Relaxed structures: I4/mcm Pt3Ge(211) on P-6m2 NbN(10-10)

1 cell of Pt3Ge(211) on 6 of NbN(10-10), with [1-1-1] along [0001]; the film is strained by +3.1% and −4.4% in the plane and +1.8% along its normal. The learned potential PET-MAD placed the film on the substrate, for up to three pairs of terminations. DFT then relaxed up to 6 Å on each side of the interface, with the rest of the substrate held and the rest of the film rigid, and the same atoms of each slab alone.

The interface (10 Ge, 30 N, 30 Nb and 30 Pt atoms), relaxed in r2SCAN+rVV10:
100
Lattice="-5.7455 0 0 -2.8728 -8.8442 0 0 0 38.4" pbc="T T F"
Nb -5.746 -5.898 7.469
Nb -2.873 -5.898 7.469
Nb -5.746 -2.95 7.469
Nb -2.873 -2.95 7.469
Nb -2.873 -0.002 7.469
Nb 0 -0.002 7.469
N -7.184 -7.373 8.311
N -4.311 -7.373 8.311
N -4.311 -4.425 8.311
N -1.439 -4.425 8.311
N -4.311 -1.477 8.311
N -1.439 -1.477 8.311
Nb -5.747 -7.371 9.995
Nb -2.874 -7.371 9.995
Nb -5.747 -4.423 9.995
Nb -2.874 -4.423 9.995
Nb -5.747 -1.475 9.995
Nb -2.874 -1.475 9.995
N -7.185 -5.897 10.856
N -4.312 -5.897 10.856
N -4.312 -2.949 10.856
N -1.439 -2.949 10.856
N -4.312 -0.001 10.856
N -1.439 -0.001 10.856
Nb -5.745 -5.896 12.56
Nb -2.873 -5.896 12.56
Nb -5.745 -2.948 12.56
Nb -2.873 -2.948 12.56
Nb -2.873 0 12.56
Nb 0 0 12.56
N -7.182 -7.37 13.411
N -4.309 -7.37 13.411
N -4.309 -4.422 13.411
N -1.436 -4.422 13.411
N -4.309 -1.474 13.411
N -1.436 -1.474 13.411
Nb -5.746 -7.375 15.11
Nb -2.873 -7.371 15.108
Nb -5.748 -4.418 15.115
Nb -2.873 -4.418 15.12
Nb -5.745 -1.475 15.12
Nb -2.875 -1.477 15.126
N -4.309 -5.894 15.933
N -7.18 -8.842 15.98
N -7.184 -5.903 15.956
N -4.311 -2.941 15.987
N -1.439 -2.938 15.983
N -1.437 -0.006 15.953
Nb -5.731 -8.814 17.7
Nb -2.901 -8.814 17.685
Nb -5.738 -5.908 17.668
Nb -2.88 -5.901 17.673
Nb -5.761 -2.949 17.681
Nb -2.871 -2.942 17.74
N -4.3 -7.362 18.224
N -7.175 -4.418 18.249
N -4.322 -4.436 18.274
N -7.158 -7.394 18.399
N -4.346 -1.472 18.378
N -1.432 -1.433 18.358
Pt -4.333 -5.152 20.212
Pt -7.251 -5.106 20.216
Ge -4.538 -1.264 20.299
Pt -1.251 -0.786 20.382
Pt -6.674 -7.766 20.462
Pt -2.889 -2.92 20.939
Ge -4.32 -7.332 21.34
Pt -5.841 -3.103 21.41
Ge -1.791 -5.351 22.532
Pt -3.171 -0.756 22.557
Pt -4.314 -4.818 22.82
Pt -6.018 -0.873 22.926
Pt -5.954 -6.988 23.282
Pt -3.133 -7.146 23.587
Pt -1.929 -3.145 23.572
Ge -4.453 -2.593 23.832
Ge -1.894 -0.468 24.777
Pt -6.007 -4.802 25.019
Pt -7.271 -8.764 25.093
Pt -3.105 -4.989 25.326
Pt -6.029 -2.111 25.714
Pt -4.737 -7.196 25.925
Pt -3.122 -2.288 25.996
Ge -7.229 -6.641 26.243
Ge -4.726 -4.47 27.154
Pt -3.074 -8.821 27.46
Pt -1.468 -3.9 27.491
Pt -3.123 -0.121 27.733
Pt -3.126 -6.121 28.037
Pt -4.72 -2.369 28.283
Pt -5.949 -6.302 28.371
Ge -1.53 -1.781 28.643
Ge -7.492 -8.563 29.766
Pt -3.085 -3.92 29.774
Pt -4.294 -7.917 29.896
Pt -5.98 -4.184 30.105
Pt -7.673 -6.29 30.508
Pt -3.011 -1.356 30.535
Pt -5.987 -1.533 30.668
Ge -4.341 -5.714 30.906

The strained slab of I4/mcm Pt3Ge(211) alone (10 Ge and 30 Pt atoms), relaxed in r2SCAN+rVV10:
40
Lattice="-5.7455 0 0 -2.8728 -8.8442 0 0 0 24" pbc="T T F"
Ge -4.78 -1.372 6.627
Pt -3.094 -5.545 6.873
Pt -6.122 -5.711 7.01
Pt -1.435 -0.824 7.032
Pt -3.15 -2.921 7.42
Pt -7.704 -8.007 7.639
Ge -4.503 -7.372 7.715
Pt -6.021 -3.177 7.801
Ge -1.843 -5.347 8.947
Pt -3.201 -0.812 9.127
Pt -4.414 -4.804 9.244
Pt -5.996 -0.975 9.494
Pt -6.005 -7.036 9.787
Pt -1.954 -3.193 10.031
Pt -3.188 -7.167 10.087
Ge -4.459 -2.679 10.347
Ge -1.914 -0.475 11.27
Pt -6.022 -4.823 11.503
Pt -7.291 -8.775 11.622
Pt -3.134 -5.004 11.809
Pt -6.058 -2.126 12.198
Pt -4.766 -7.211 12.409
Pt -3.151 -2.303 12.48
Ge -7.258 -6.655 12.727
Ge -4.754 -4.485 13.637
Pt -3.103 -8.836 13.944
Pt -1.497 -3.915 13.975
Pt -3.152 -0.136 14.217
Pt -3.155 -6.136 14.521
Pt -4.749 -2.384 14.767
Pt -5.978 -6.316 14.855
Ge -1.558 -1.796 15.127
Ge -7.521 -8.578 16.25
Pt -3.114 -3.934 16.258
Pt -4.323 -7.932 16.38
Pt -6.009 -4.199 16.589
Pt -7.701 -6.305 16.992
Pt -3.04 -1.371 17.019
Pt -6.016 -1.547 17.152
Ge -4.37 -5.729 17.39
